Relaxed structures from a DFT study of a Si vacancy near the interface of pseudomorphic Si0.5Ge0.5 on Si(001)

They can include metastable forms and reference structures, such as a clean host or a free molecule. Learned potentials proposed many of the starting structures, and made any amorphous part.

A periodic cell (Ge60Si179), relaxed in r2SCAN:
239
Lattice="12.174 0 0 0 12.174 0 0 0 33.1968" pbc="T T T"
Ge 7.905 0.605 0.697
Si 11.585 1.827 0.681
Si 3.041 3.031 0.736
Si 6.67 4.274 0.678
Ge 10.34 5.48 0.673
Ge 1.829 6.678 0.721
Si 5.461 7.972 0.695
Ge 9.112 9.17 0.708
Ge 0.623 10.319 0.706
Si 4.264 11.58 0.732
Ge 0.02 0.03 2.115
Si 3.65 1.217 2.116
Ge 7.247 2.462 2.114
Ge 10.992 3.638 2.104
Si 2.41 4.825 2.116
Ge 6.07 6.117 2.059
Ge 9.78 7.325 2.133
Si 1.224 8.505 2.127
Si 4.889 9.77 2.101
Si 8.476 10.97 2.13
Si 1.858 0.624 3.515
Si 5.442 1.801 3.521
Ge 9.123 3.053 3.524
Si 0.621 4.267 3.522
Ge 4.225 5.483 3.503
Ge 7.894 6.738 3.53
Si 11.63 7.888 3.519
Ge 3.053 9.157 3.51
Si 6.678 10.372 3.514
Ge 10.313 11.567 3.508
Si 6.077 0.007 4.902
Ge 1.219 2.437 4.942
Ge 4.858 3.627 4.945
Si 0.018 6.074 4.889
Si 3.641 7.313 4.901
Si 7.281 8.572 4.898
Ge 10.986 9.711 4.902
Si 2.462 11.013 4.901
Ge 9.722 1.223 4.989
Ge 8.492 4.883 4.966
Si 7.849 0.628 6.325
Ge 10.389 5.488 6.347
Ge 1.837 6.671 6.312
Ge 5.466 7.912 6.287
Ge 9.118 9.1 6.319
Ge 0.639 10.428 6.324
Si 4.26 11.607 6.275
Si 11.573 1.824 6.373
Si 3.031 3.064 6.363
Si 6.681 4.229 6.354
Ge 3.649 1.223 7.743
Si 7.259 2.423 7.716
Si 10.987 3.635 7.722
Si 2.458 4.86 7.743
Ge 1.194 8.538 7.729
Ge 4.842 9.786 7.692
Ge 8.551 10.999 7.716
Si 0.007 0.043 7.777
Ge 6.078 6.063 7.75
Si 9.719 7.291 7.755
Si 5.477 1.873 9.14
Ge 9.127 3.021 9.075
Si 4.239 5.459 9.145
Si 7.92 6.704 9.117
Ge 6.695 10.379 9.127
Si 10.387 11.548 9.134
Si 1.813 0.627 9.161
Ge 0.625 4.249 9.152
Ge 11.524 7.917 9.18
Ge 3.019 9.174 9.17
Ge 9.743 1.179 10.537
Si 4.828 3.653 10.525
Ge 8.515 4.878 10.507
Ge 7.316 8.519 10.544
Si 2.395 11.011 10.547
Ge 6.098 0.06 10.556
Si 1.251 2.425 10.567
Si 0.042 6.089 10.555
Ge 3.647 7.289 10.563
Si 10.918 9.761 10.564
Si 3.041 3.062 11.946
Ge 6.663 4.232 11.939
Ge 10.377 5.498 11.932
Si 5.479 7.932 11.928
Si 7.938 0.594 11.972
Ge 11.593 1.812 11.972
Si 1.824 6.653 11.967
Si 9.118 9.187 11.957
Ge 0.584 10.375 11.96
Ge 4.215 11.621 11.953
Si 3.649 1.286 13.345
Si 7.343 2.397 13.315
Ge 6.038 6.128 13.343
Ge 4.885 9.748 13.347
Si 12.155 0.001 13.407
Ge 10.951 3.67 13.407
Si 2.435 4.854 13.358
Ge 9.687 7.334 13.353
Ge 1.218 8.484 13.361
Si 8.555 10.98 13.363
Ge 5.508 1.861 14.746
Si 9.056 3.088 14.749
Ge 1.848 0.635 14.751
Si 0.635 4.285 14.763
Si 4.25 5.441 14.762
Si 7.872 6.65 14.755
Ge 11.516 7.948 14.81
Ge 3.077 9.065 14.811
Ge 6.732 10.389 14.793
Si 10.34 11.588 14.773
Si 5.256 3.805 16.125
Si 8.12 4.758 16.114
Si 6.109 0.055 16.198
Ge 9.732 1.284 16.161
Ge 1.35 2.522 16.198
Ge 12.051 6.033 16.198
Si 3.643 7.197 16.195
Ge 7.286 8.461 16.189
Si 10.921 9.801 16.188
Ge 2.46 10.955 16.201
Si 3.333 3.122 17.522
Si 10.064 5.413 17.511
Si 7.838 0.849 17.592
Si 11.61 1.89 17.559
Si 1.789 6.655 17.565
Si 5.505 7.654 17.591
Si 9.103 9.203 17.564
Si 0.58 10.363 17.56
Si 4.334 11.521 17.571
Si -0.001 0.036 18.906
Si 3.72 1.223 18.902
Si 10.898 3.686 18.908
Si 2.486 4.848 18.914
Si 9.686 7.315 18.892
Si 1.204 8.513 18.898
Si 4.91 9.614 18.896
Si 8.472 11.085 18.9
Si 7.182 2.8 18.965
Si 6.2 5.725 18.965
Si 1.848 0.637 20.242
Si 0.604 4.266 20.236
Si 11.545 7.895 20.246
Si 5.489 1.864 20.31
Si 9.1 3.078 20.305
Si 4.286 5.451 20.311
Si 7.904 6.671 20.294
Si 3.046 9.119 20.254
Si 6.693 10.345 20.263
Si 10.331 11.6 20.259
Si 6.089 0 21.632
Si 9.716 1.228 21.641
Si 1.203 2.444 21.616
Si 0.011 6.088 21.619
Si 3.666 7.31 21.634
Si 7.3 8.523 21.633
Si 10.941 9.743 21.597
Si 2.443 10.968 21.601
Si 4.836 3.643 21.7
Si 8.552 4.892 21.689
Si 7.905 0.604 23.004
Si 11.556 1.835 22.986
Si 3.003 3.045 23.023
Si 6.696 4.269 23.014
Si 10.381 5.49 23.022
Si 1.832 6.7 22.986
Si 5.479 7.926 23
Si 9.134 9.13 22.985
Si 0.604 10.356 22.956
Si 4.253 11.577 22.985
Si 12.168 0 24.339
Si 1.214 8.537 24.336
Si 3.635 1.216 24.361
Si 7.301 2.436 24.364
Si 10.966 3.654 24.369
Si 2.42 4.882 24.369
Si 6.086 6.098 24.365
Si 9.751 7.318 24.363
Si 4.865 9.753 24.353
Si 8.521 10.952 24.356
Si 1.812 0.609 25.716
Si 5.469 1.83 25.714
Si 9.132 3.045 25.72
Si 0.605 4.272 25.735
Si 4.256 5.486 25.719
Si 7.918 6.703 25.718
Si 11.572 7.931 25.719
Si 3.036 9.141 25.706
Si 6.692 10.352 25.715
Si 10.348 11.568 25.712
Si 6.082 0.005 27.074
Si 9.741 1.22 27.08
Si 1.218 2.44 27.081
Si 4.867 3.656 27.077
Si 8.521 4.873 27.079
Si 12.168 6.102 27.086
Si 3.642 7.314 27.071
Si 7.301 8.527 27.078
Si 10.956 9.751 27.084
Si 2.428 10.961 27.075
Si 7.907 0.614 28.435
Si 11.567 1.833 28.441
Si 3.044 3.05 28.44
Si 6.693 4.262 28.439
Si 10.343 5.487 28.443
Si 1.823 6.709 28.443
Si 5.471 7.914 28.43
Si 9.124 9.14 28.44
Si 0.609 10.36 28.441
Si 4.256 11.571 28.433
Si 0.01 0.011 29.804
Si 3.65 1.223 29.798
Si 7.298 2.435 29.803
Si 10.958 3.658 29.802
Si 2.437 4.88 29.799
Si 6.076 6.088 29.795
Si 9.725 7.311 29.801
Si 1.215 8.538 29.802
Si 4.865 9.741 29.787
Si 8.516 10.968 29.802
Si 11.557 7.925 31.15
Si 1.836 0.613 31.173
Si 5.465 1.834 31.167
Si 9.128 3.044 31.157
Si 0.617 4.262 31.158
Si 4.257 5.486 31.171
Si 7.894 6.703 31.159
Si 3.047 9.14 31.16
Si 6.681 10.355 31.153
Si 10.352 11.58 31.152
Si 9.763 1.229 32.521
Si 1.234 2.442 32.535
Si 4.845 3.654 32.539
Si 8.482 4.862 32.506
Si 0.003 6.098 32.49
Si 3.666 7.324 32.524
Si 7.274 8.53 32.515
Si 10.952 9.754 32.502
Si 2.47 10.965 32.532
Si 6.054 12.171 32.517

A periodic cell (Ge60Si179), relaxed in r2SCAN:
239
Lattice="12.174 0 0 0 12.174 0 0 0 33.1968" pbc="T T T"
Ge 7.902 0.594 0.696
Si 11.581 1.816 0.674
Si 3.034 3.022 0.736
Si 6.667 4.265 0.679
Ge 10.337 5.471 0.671
Ge 1.823 6.67 0.721
Si 5.457 7.963 0.696
Ge 9.111 9.161 0.706
Ge 0.619 10.31 0.703
Si 4.258 11.571 0.732
Ge 0.017 0.022 2.117
Si 3.644 1.208 2.12
Ge 7.243 2.452 2.117
Ge 10.987 3.626 2.105
Si 2.404 4.816 2.12
Ge 6.067 6.108 2.063
Ge 9.778 7.316 2.137
Si 1.219 8.497 2.132
Si 4.884 9.762 2.106
Si 8.475 10.961 2.135
Si 1.854 0.614 3.525
Si 5.437 1.792 3.529
Ge 9.12 3.042 3.532
Si 0.616 4.256 3.531
Ge 4.22 5.475 3.511
Ge 7.892 6.729 3.538
Si 11.627 7.88 3.53
Ge 3.048 9.148 3.52
Si 6.675 10.363 3.522
Ge 10.312 11.558 3.519
Si 0.015 6.065 4.903
Si 3.638 7.305 4.915
Si 7.28 8.563 4.91
Ge 10.985 9.702 4.92
Si 2.457 11.003 4.919
Si 6.073 12.172 4.915
Ge 9.719 1.214 5.006
Ge 1.214 2.427 4.958
Ge 4.854 3.62 4.957
Ge 8.491 4.873 4.978
Si 7.844 0.616 6.345
Ge 1.835 6.662 6.33
Ge 5.467 7.904 6.304
Ge 9.116 9.09 6.34
Si 4.257 11.597 6.293
Si 11.568 1.817 6.397
Si 3.028 3.058 6.38
Si 6.679 4.22 6.369
Ge 10.386 5.478 6.366
Ge 0.636 10.419 6.352
Si 7.258 2.415 7.735
Ge 4.844 9.777 7.716
Ge 8.543 10.987 7.744
Si 12.172 0.036 7.808
Ge 3.649 1.217 7.761
Si 10.988 3.631 7.752
Si 2.456 4.853 7.768
Ge 6.078 6.053 7.77
Si 9.715 7.28 7.78
Ge 1.195 8.525 7.76
Ge 9.124 3.014 9.102
Si 7.915 6.694 9.147
Si 1.812 0.624 9.182
Si 5.477 1.866 9.163
Ge 0.626 4.249 9.189
Si 4.241 5.446 9.17
Ge 11.52 7.904 9.211
Ge 3.03 9.155 9.2
Ge 6.692 10.367 9.168
Si 10.371 11.543 9.172
Ge 8.511 4.869 10.541
Ge 6.101 0.063 10.592
Ge 9.732 1.181 10.579
Si 1.26 2.42 10.599
Si 4.83 3.642 10.555
Si 0.039 6.089 10.605
Ge 3.66 7.267 10.604
Ge 7.303 8.498 10.588
Si 10.902 9.746 10.595
Si 2.399 11.002 10.558
Si 7.926 0.618 12.031
Ge 11.6 1.807 12.001
Si 3.051 3.052 11.984
Ge 6.662 4.218 11.977
Ge 10.366 5.489 11.974
Si 1.834 6.655 12.013
Si 5.486 7.886 12
Si 9.103 9.171 12.003
Ge 0.584 10.369 11.962
Ge 4.212 11.609 11.974
Si 3.651 1.263 13.382
Si 7.32 2.42 13.403
Ge 10.951 3.653 13.443
Si 2.44 4.849 13.397
Ge 6.052 6.071 13.438
Ge 9.666 7.316 13.41
Ge 1.238 8.515 13.389
Ge 4.883 9.737 13.368
Si 8.542 10.982 13.391
Si 12.162 12.154 13.419
Ge 1.837 0.623 14.778
Ge 5.477 1.834 14.817
Si 9.084 3.057 14.81
Si 0.637 4.275 14.788
Si 4.219 5.451 14.835
Ge 11.537 7.949 14.805
Ge 6.716 10.386 14.814
Si 10.351 11.556 14.778
Si 7.881 6.614 14.857
Ge 3.082 9.14 14.867
Ge 9.724 1.218 16.18
Ge 1.221 2.466 16.221
Si 4.857 3.663 16.235
Ge 12.155 6.073 16.195
Si 3.649 7.266 16.216
Ge 7.312 8.485 16.21
Si 10.964 9.786 16.191
Si 6.081 0.019 16.258
Si 8.454 4.787 16.266
Ge 2.503 11.044 16.318
Si 7.907 0.576 17.609
Si 11.551 1.832 17.583
Si 3.061 3.081 17.629
Si 10.3 5.436 17.572
Si 1.809 6.733 17.573
Si 5.452 7.896 17.587
Si 9.181 9.109 17.561
Si 0.595 10.38 17.586
Si 6.638 4.114 17.71
Si 4.341 11.747 17.775
Si 0.012 0.028 18.935
Si 10.916 3.632 18.933
Si 2.385 4.917 18.92
Si 6.057 6.051 18.943
Si 9.741 7.28 18.922
Si 1.206 8.548 18.93
Si 4.887 9.763 18.943
Si 8.563 10.912 18.911
Si 3.772 1.501 19.231
Si 7.205 2.19 19.164
Si 1.836 0.664 20.3
Si 9.103 2.993 20.302
Si 0.572 4.259 20.286
Si 4.211 5.461 20.285
Si 7.9 6.68 20.271
Si 11.561 7.904 20.282
Si 3.043 9.15 20.278
Si 6.739 10.345 20.278
Si 10.364 11.569 20.291
Si 6.223 0.187 21.374
Si 4.704 3.423 21.355
Si 8.477 4.833 21.623
Si 12.144 6.079 21.644
Si 3.629 7.308 21.635
Si 7.316 8.509 21.64
Si 10.97 9.737 21.636
Si 2.457 10.994 21.625
Si 9.764 1.206 21.669
Si 1.161 2.443 21.667
Si 6.57 4.126 22.817
Si 4.36 11.683 22.829
Si 7.912 0.597 22.96
Si 11.55 1.825 23.035
Si 3.018 3.047 22.956
Si 10.307 5.46 22.99
Si 1.803 6.699 22.992
Si 5.47 7.909 22.973
Si 9.14 9.12 22.993
Si 0.627 10.361 22.988
Si 3.66 1.223 24.3
Si 7.276 2.425 24.301
Si 2.424 4.872 24.334
Si 6.041 6.005 24.251
Si 1.211 8.531 24.347
Si 4.896 9.807 24.256
Si 8.515 10.947 24.336
Si 10.932 3.655 24.367
Si 9.728 7.288 24.351
Si 0.003 12.168 24.364
Si 1.844 0.607 25.69
Si 5.468 1.823 25.685
Si 9.092 3.041 25.693
Si 0.6 4.261 25.703
Si 4.253 5.468 25.686
Si 7.871 6.646 25.652
Si 11.556 7.912 25.709
Si 3.066 9.169 25.652
Si 6.686 10.347 25.686
Si 10.336 11.563 25.705
Si 3.658 7.323 27.023
Si 7.277 8.491 27.024
Si 9.72 1.217 27.059
Si 1.22 2.434 27.055
Si 4.864 3.646 27.056
Si 8.5 4.861 27.061
Si 12.171 6.088 27.069
Si 10.94 9.736 27.068
Si 2.438 10.958 27.053
Si 6.077 12.172 27.053
Si 7.896 0.603 28.424
Si 11.56 1.825 28.413
Si 3.041 3.046 28.424
Si 6.682 4.251 28.43
Si 10.335 5.473 28.42
Si 1.834 6.712 28.408
Si 5.467 7.904 28.411
Si 9.102 9.112 28.407
Si 0.607 10.351 28.413
Si 4.256 11.564 28.423
Si 0.003 0.002 29.78
Si 3.644 1.217 29.787
Si 7.29 2.423 29.796
Si 10.953 3.648 29.783
Si 2.439 4.882 29.779
Si 6.07 6.08 29.786
Si 9.718 7.297 29.783
Si 1.215 8.531 29.781
Si 4.863 9.731 29.774
Si 8.503 10.946 29.779
Si 9.125 3.033 31.147
Si 0.615 4.259 31.14
Si 11.553 7.916 31.131
Si 3.043 9.132 31.149
Si 6.676 10.343 31.147
Si 10.345 11.563 31.131
Si 1.827 0.605 31.16
Si 5.458 1.825 31.163
Si 4.253 5.48 31.166
Si 7.89 6.692 31.151
Si 9.758 1.213 32.51
Si 1.229 2.437 32.524
Si 4.839 3.646 32.537
Si 8.479 4.851 32.501
Si 12.172 6.09 32.48
Si 3.66 7.318 32.522
Si 7.272 8.519 32.512
Si 10.949 9.743 32.491
Si 2.465 10.957 32.525
Si 6.049 12.161 32.514

A periodic cell (Ge60Si179, charge +1, net moment 1 μB), relaxed in r2SCAN:
239
Lattice="12.174 0 0 0 12.174 0 0 0 33.1968" pbc="T T T"
Ge 7.909 0.589 0.696
Si 11.59 1.812 0.68
Si 3.045 3.015 0.735
Si 6.675 4.258 0.677
Ge 10.345 5.465 0.673
Ge 1.834 6.664 0.72
Si 5.466 7.957 0.693
Ge 9.117 9.157 0.706
Ge 0.627 10.305 0.704
Si 4.268 11.565 0.73
Ge 0.025 0.016 2.115
Si 3.652 1.201 2.116
Ge 7.25 2.446 2.113
Ge 10.996 3.623 2.103
Si 2.414 4.811 2.114
Ge 6.074 6.102 2.057
Ge 9.783 7.312 2.132
Si 1.227 8.492 2.126
Si 4.891 9.756 2.1
Si 8.48 10.956 2.13
Si 1.861 0.611 3.518
Si 5.443 1.788 3.521
Ge 9.126 3.039 3.523
Si 0.626 4.255 3.522
Ge 4.229 5.472 3.501
Ge 7.897 6.727 3.529
Si 11.633 7.877 3.519
Ge 3.055 9.145 3.51
Si 6.68 10.36 3.513
Ge 10.317 11.555 3.509
Ge 1.223 2.427 4.944
Ge 4.859 3.617 4.944
Si 0.02 6.064 4.889
Si 3.644 7.303 4.901
Si 7.281 8.561 4.898
Ge 10.99 9.7 4.905
Si 2.462 10.999 4.906
Si 6.077 12.169 4.903
Ge 9.723 1.211 4.992
Ge 8.495 4.871 4.965
Si 7.847 0.617 6.327
Ge 10.392 5.477 6.347
Ge 1.841 6.66 6.31
Ge 5.467 7.905 6.291
Ge 9.119 9.091 6.318
Ge 0.641 10.416 6.334
Si 4.261 11.596 6.278
Si 11.575 1.816 6.373
Si 3.034 3.058 6.367
Si 6.682 4.22 6.352
Ge 3.652 1.215 7.744
Si 7.259 2.416 7.716
Si 10.991 3.627 7.726
Si 2.458 4.856 7.75
Ge 6.076 6.053 7.749
Ge 1.199 8.521 7.737
Ge 4.841 9.778 7.702
Ge 8.544 10.987 7.72
Si 0.005 0.038 7.781
Si 9.718 7.283 7.752
Si 5.478 1.868 9.141
Ge 9.128 3.017 9.074
Si 7.919 6.697 9.112
Ge 6.692 10.371 9.143
Si 10.378 11.548 9.134
Si 1.816 0.622 9.162
Ge 0.627 4.24 9.162
Si 4.24 5.457 9.151
Ge 11.526 7.897 9.18
Ge 3.025 9.157 9.186
Ge 9.732 1.182 10.543
Si 4.822 3.649 10.525
Ge 8.514 4.878 10.504
Si 10.917 9.753 10.544
Si 2.386 11.005 10.548
Ge 6.103 0.066 10.567
Si 1.266 2.416 10.576
Si 0.029 6.073 10.571
Ge 3.659 7.278 10.592
Ge 7.307 8.499 10.552
Ge 6.656 4.245 11.924
Si 9.128 9.168 11.935
Si 7.93 0.622 11.999
Ge 11.597 1.8 11.968
Si 3.056 3.05 11.965
Ge 10.36 5.478 11.951
Si 1.819 6.642 11.972
Si 5.5 7.903 11.976
Ge 0.566 10.372 11.954
Ge 4.214 11.61 11.952
Si 7.312 2.451 13.333
Ge 1.222 8.496 13.344
Si 8.567 10.966 13.326
Si 3.648 1.255 13.362
Ge 10.939 3.63 13.418
Si 2.421 4.844 13.364
Ge 6.053 6.086 13.403
Ge 9.695 7.341 13.355
Ge 4.896 9.757 13.354
Si 12.128 12.167 13.414
Ge 1.825 0.613 14.748
Ge 5.513 1.822 14.777
Si 9.051 3.036 14.778
Si 0.613 4.26 14.761
Si 4.207 5.452 14.781
Si 7.906 6.674 14.775
Ge 11.544 7.951 14.798
Ge 3.081 9.088 14.796
Ge 6.773 10.42 14.789
Si 10.298 11.571 14.787
Si 8.496 4.865 16.142
Si 6.398 0.134 16.231
Ge 9.361 1.135 16.221
Ge 1.109 2.426 16.189
Si 4.82 3.652 16.153
Ge 0 6.067 16.185
Si 3.663 7.25 16.187
Ge 7.34 8.512 16.18
Si 10.977 9.806 16.18
Ge 2.554 10.989 16.2
Si 6.673 4.229 17.502
Si 10.304 5.452 17.543
Si 5.48 7.881 17.547
Si 11.37 1.765 17.554
Si 3.019 3.023 17.552
Si 1.849 6.688 17.568
Si 9.176 9.172 17.565
Si 0.646 10.371 17.555
Si 4.486 11.622 17.554
Si 12.149 -0.001 18.908
Si 3.673 1.206 18.901
Si 7.297 2.439 18.896
Si 10.927 3.635 18.907
Si 2.437 4.851 18.916
Si 6.093 6.059 18.913
Si 9.749 7.306 18.901
Si 1.226 8.524 18.904
Si 4.904 9.732 18.902
Si 8.518 10.964 18.941
Si 1.828 0.598 20.248
Si 5.497 1.795 20.258
Si 9.124 3.003 20.261
Si 0.602 4.238 20.257
Si 4.269 5.455 20.27
Si 7.924 6.681 20.257
Si 11.576 7.899 20.265
Si 3.058 9.135 20.254
Si 6.713 10.321 20.28
Si 10.345 11.55 20.281
Si 9.741 1.198 21.643
Si 1.222 2.419 21.619
Si 4.89 3.641 21.631
Si 8.513 4.853 21.622
Si 0.005 6.068 21.621
Si 3.661 7.299 21.617
Si 7.315 8.495 21.641
Si 10.959 9.716 21.634
Si 2.434 10.95 21.621
Si 6.093 12.151 21.634
Si 7.916 0.588 22.998
Si 11.575 1.811 22.991
Si 3.052 3.022 22.98
Si 6.705 4.243 22.997
Si 10.355 5.453 22.98
Si 1.835 6.681 22.978
Si 5.482 7.893 22.991
Si 9.139 9.108 22.997
Si 0.614 10.332 22.988
Si 4.26 11.553 22.987
Si 2.446 4.857 24.341
Si 1.223 8.504 24.346
Si 4.871 9.724 24.346
Si 3.655 1.204 24.35
Si 7.312 2.416 24.358
Si 10.965 3.637 24.351
Si 6.09 6.071 24.357
Si 9.743 7.278 24.35
Si 8.525 10.936 24.357
Si 0.003 12.157 24.351
Si 1.829 0.597 25.711
Si 5.481 1.811 25.712
Si 9.14 3.026 25.715
Si 0.619 4.251 25.708
Si 4.264 5.459 25.713
Si 7.92 6.676 25.715
Si 11.572 7.894 25.71
Si 3.047 9.115 25.708
Si 6.696 10.329 25.711
Si 10.351 11.549 25.715
Si 9.745 1.201 27.079
Si 1.223 2.426 27.071
Si 4.875 3.635 27.076
Si 8.527 4.85 27.078
Si 0.007 6.074 27.076
Si 3.653 7.289 27.07
Si 7.306 8.504 27.073
Si 10.958 9.722 27.073
Si 2.438 10.944 27.067
Si 6.088 12.158 27.071
Si 7.912 0.594 28.434
Si 11.574 1.816 28.435
Si 3.048 3.033 28.436
Si 6.7 4.242 28.439
Si 10.353 5.464 28.437
Si 1.831 6.688 28.438
Si 5.479 7.892 28.429
Si 9.13 9.118 28.436
Si 0.615 10.338 28.428
Si 4.262 11.552 28.431
Si 3.653 1.205 29.794
Si 7.302 2.414 29.803
Si 10.963 3.639 29.8
Si 2.443 4.862 29.797
Si 6.084 6.069 29.795
Si 9.734 7.29 29.796
Si 1.221 8.52 29.795
Si 4.871 9.722 29.784
Si 8.522 10.948 29.798
Si 0.014 12.165 29.794
Si 11.564 7.909 31.146
Si 10.358 11.563 31.147
Si 1.839 0.594 31.168
Si 5.468 1.816 31.166
Si 9.134 3.026 31.156
Si 0.623 4.245 31.157
Si 4.264 5.468 31.17
Si 7.903 6.685 31.158
Si 3.052 9.123 31.156
Si 6.687 10.337 31.15
Si 9.768 1.211 32.519
Si 1.238 2.424 32.532
Si 4.849 3.637 32.538
Si 8.488 4.844 32.505
Si 0.008 6.082 32.488
Si 3.671 7.308 32.522
Si 7.28 8.513 32.513
Si 10.957 9.737 32.498
Si 2.474 10.948 32.529
Si 6.058 12.154 32.515
